Relaxed crystal structures

TiV2 (P6/mmm), relaxed in r2SCAN:
{"group": "P6/mmm", "cell": {"a": 4.486, "c": 2.537}, "sites": [["Ti", "1a", 0, 0, 0], ["V", "2d", "1/3", "2/3", 0.5]]}

Ti2Nb (P6/mmm), relaxed in r2SCAN:
{"group": "P6/mmm", "cell": {"a": 4.753, "c": 2.729}, "sites": [["Nb", "1a", 0, 0, 0], ["Ti", "2d", "1/3", "2/3", 0.5]]}
